Relaxed structures: AlAs0.625Sb0.375/AlAs0.5Sb0.5 on GaAs0.5Sb0.5(001)

Each layer is strained to the substrate's lattice, and an alloy is one quasirandom cell.

Bulk AlAs0.625Sb0.375, strained in its (001) plane (AlAs0.625Sb0.375), relaxed in r2SCAN+rVV10:
{"group": "Pm", "cell": {"a": 8.316, "b": 8.316, "c": 11.637, "beta": 90.0}, "sites": [["Al", "1a", 0.0018, 0, 0.5574], ["Al", "1a", 0.0124, 0, 0.0722], ["Al", "1a", 0.4861, 0, 0.0685], ["Al", "1a", 0.5001, 0, 0.5428], ["Al", "1b", 0.0007, 0.5, 0.082], ["Al", "1b", 0.0136, 0.5, 0.5663], ["Al", "1b", 0.4841, 0.5, 0.5521], ["Al", "1b", 0.4992, 0.5, 0.0779], ["Al", "2c", 0.2376, 0.2357, 0.815], ["Al", "2c", 0.2477, 0.2487, 0.3144], ["Al", "2c", 0.7515, 0.2365, 0.3061], ["Al", "2c", 0.7642, 0.2496, 0.8046], ["As", "1a", 0.2454, 0, 0.9432], ["As", "1a", 0.2461, 0, 0.4324], ["As", "1a", 0.7551, 0, 0.4328], ["As", "1b", 0.2437, 0.5, 0.4312], ["As", "2c", 0.0037, 0.2454, 0.1929], ["As", "2c", 0.0059, 0.2458, 0.6816], ["As", "2c", 0.4957, 0.2456, 0.1927], ["Sb", "1a", 0.7529, 0, 0.9424], ["Sb", "1b", 0.2463, 0.5, 0.9419], ["Sb", "1b", 0.7536, 0.5, 0.4332], ["Sb", "1b", 0.7538, 0.5, 0.9424], ["Sb", "2c", 0.4962, 0.2455, 0.6834]]}

A superlattice of the two layers (48 Al, 31 As and 17 Sb atoms), relaxed in r2SCAN:
96
Lattice="8.3156 0 0 0 8.3156 0 0 0 35.2674" pbc="T T T"
Al 8.295 0.029 0.706
Al 8.315 4.126 0.712
Al 4.177 0.083 0.802
Al 4.157 4.067 0.807
As 2.046 0.031 2.109
As 6.27 0.031 2.145
As 2.045 4.123 2.158
As 6.269 4.124 2.161
Al 1.991 6.26 3.478
Al 6.324 6.254 3.491
Al 2.05 2.05 3.572
Al 6.264 2.057 3.584
As 4.155 2.022 4.948
As 0.002 2.043 4.987
As 0.003 6.283 4.957
Sb 4.155 6.267 5.006
Al 0.002 4.166 6.277
Al 4.156 4.014 6.386
Al 0 0.009 6.451
Al 4.157 0.118 6.556
As 2.043 0.049 7.917
As 6.272 0.049 7.918
Sb 2.041 4.126 7.934
Sb 6.274 4.126 7.934
Al 2.077 6.355 9.365
Al 6.238 6.356 9.369
Al 1.959 1.977 9.486
Al 6.356 1.975 9.49
As 0.002 2.034 10.998
Sb 4.155 2.042 10.986
Sb 0.003 6.265 10.988
Sb 4.154 6.274 10.99
Al 0.008 0.102 12.53
Al -0.001 4.04 12.468
Al 4.149 0.004 12.643
Al 4.156 4.152 12.575
As 6.274 0.032 13.94
As 2.041 4.121 13.928
As 6.272 4.122 13.923
As 2.041 0.031 13.982
Al 1.953 6.222 15.298
Al 6.357 6.245 15.265
Al 2.078 2.088 15.397
Al 6.236 2.066 15.366
As 4.174 2.065 16.785
As 8.299 2.07 16.758
Sb 4.171 6.241 16.753
As 8.296 6.244 16.793
Al 8.233 4.129 18.139
Al 8.307 0.03 18.194
Al 4.261 4.061 18.24
Al 4.161 0.087 18.291
As 2.043 0.042 19.642
As 6.267 0.03 19.639
Sb 2.055 4.134 19.699
As 6.281 4.122 19.663
Al 6.316 6.245 20.999
Al 6.269 2.063 21.095
Al 1.981 6.372 21.114
Al 2.056 1.961 21.209
As 4.198 2.025 22.523
As 8.269 6.282 22.531
As 8.281 2.04 22.563
Sb 4.186 6.269 22.58
Al 8.305 4.164 23.882
Al 8.214 0.003 23.999
Al 4.161 4.015 23.989
Al 4.278 0.122 24.109
As 6.283 0.051 25.55
Sb 2.052 0.036 25.564
Sb 2.039 4.111 25.557
Sb 6.27 4.128 25.563
Al 6.242 6.369 26.998
Al 6.348 1.966 27.12
Al 2.085 6.232 27.124
Al 1.948 2.071 27.245
Sb 4.19 2.041 28.68
As 8.262 2.027 28.691
Sb 4.208 6.282 28.685
Sb 8.275 6.267 28.681
Al 8.191 4.036 30.127
Al 4.303 4.158 30.241
Al 8.305 0.102 30.257
Al 4.159 0.008 30.369
Sb 2.051 4.132 31.642
As 2.038 0.044 31.707
As 6.271 0.032 31.715
As 6.287 4.12 31.708
Al 6.359 6.236 33.057
Al 1.945 6.328 33.119
Al 2.085 2.007 33.223
Al 6.239 2.073 33.16
As 4.177 2.069 34.598
As 8.303 2.072 34.568
Sb 4.168 6.238 34.554
As 8.293 6.244 34.606
